Relaxed crystal structures

Ta3CN (P63mc), relaxed in r2SCAN:
{"group": "P6_3mc", "cell": {"a": 3.06, "c": 15.353}, "sites": [["Ta", "2b", "1/3", "2/3", 0.25], ["Ta", "2b", "1/3", "2/3", 0.9188], ["Ta", "2b", "1/3", "2/3", 0.5733], ["C", "2a", 0, 0, 0.3364], ["N", "2a", 0, 0, 0.1575]]}

V3CN (C2/m), relaxed in r2SCAN:
{"group": "C2/m", "cell": {"a": 4.995, "b": 8.656, "c": 9.341, "beta": 100.4}, "sites": [["V", "4i", 0.3828, 0, 0.1181], ["V", "8j", 0.3685, 0.3275, 0.1174], ["V", "4i", 0.7748, 0, 0.3795], ["V", "8j", 0.8001, 0.3239, 0.3731], ["C", "2a", 0, 0, 0], ["C", "2d", 0, 0.5, 0.5], ["C", "4h", 0, 0.1646, 0.5], ["N", "8j", 0.0807, 0.3344, 0.2371]]}

Ta3CN (P3m1), relaxed in r2SCAN:
{"group": "P3m1", "cell": {"a": 3.039, "c": 7.856}, "sites": [["Ta", "1b", "1/3", "2/3", 0], ["C", "1a", 0, 0, 0.1605], ["Ta", "1c", "2/3", "1/3", 0.3282], ["N", "1a", 0, 0, 0.5195], ["Ta", "1c", "2/3", "1/3", 0.694]]}

V3CN (P1), relaxed in r2SCAN:
{"group": "P1", "cell": {"a": 4.988, "b": 4.993, "c": 9.34, "alpha": 84.8, "beta": 100.45, "gamma": 119.98}, "sites": [["V", "1a", 0.381, 0, 0.117], ["V", "1a", 0.6204, -0.0044, 0.8813], ["V", "1a", 0.6996, 0.6525, 0.1157], ["V", "1a", 0.0345, 0.3348, 0.1156], ["V", "1a", 0.3009, 0.336, 0.8828], ["V", "1a", 0.96, 0.654, 0.8827], ["V", "1a", 0.7722, -0.0062, 0.3782], ["V", "1a", 0.2233, -0.0043, 0.6199], ["V", "1a", 0.1236, 0.6429, 0.373], ["V", "1a", 0.4752, 0.3489, 0.3729], ["V", "1a", 0.8762, 0.3464, 0.6272], ["V", "1a", 0.5252, 0.6443, 0.6273], ["C", "1a", 0.4998, -0.0048, 0.5002], ["C", "1a", 0.1646, 0.3254, 0.5002], ["C", "1a", 0.8345, 0.6656, 0.5002], ["C", "1a", 0.4132, 0.6639, 0.2356], ["N", "1a", -0.0009, -0.0046, -0.0016], ["N", "1a", 0.745, 0.3274, 0.2361], ["N", "1a", 0.5853, 0.3268, 0.7636], ["N", "1a", 0.2542, 0.6637, 0.7639]]}

V3CN (Fddd), relaxed in r2SCAN:
{"group": "Fddd", "origin": 2, "cell": {"a": 8.173, "b": 5.674, "c": 17.29}, "sites": [["V", "16f", 0.125, 0.373, 0.125], ["V", "32h", 0.1177, 0.3793, 0.4553], ["C", "16g", 0.125, 0.125, 0.0423], ["N", "16g", 0.125, 0.125, 0.3746]]}

V3CN (Pnnm), relaxed in r2SCAN:
{"group": "Pnnm", "cell": {"a": 13.725, "b": 5.013, "c": 2.875}, "sites": [["V", "4g", 0.2505, 0.0107, 0], ["V", "4g", 0.0854, 0.3367, 0], ["V", "4g", 0.4185, 0.3253, 0], ["C", "2a", 0, 0, 0], ["C", "2d", 0, 0.5, 0.5], ["N", "4g", 0.1746, 0.6782, 0]]}
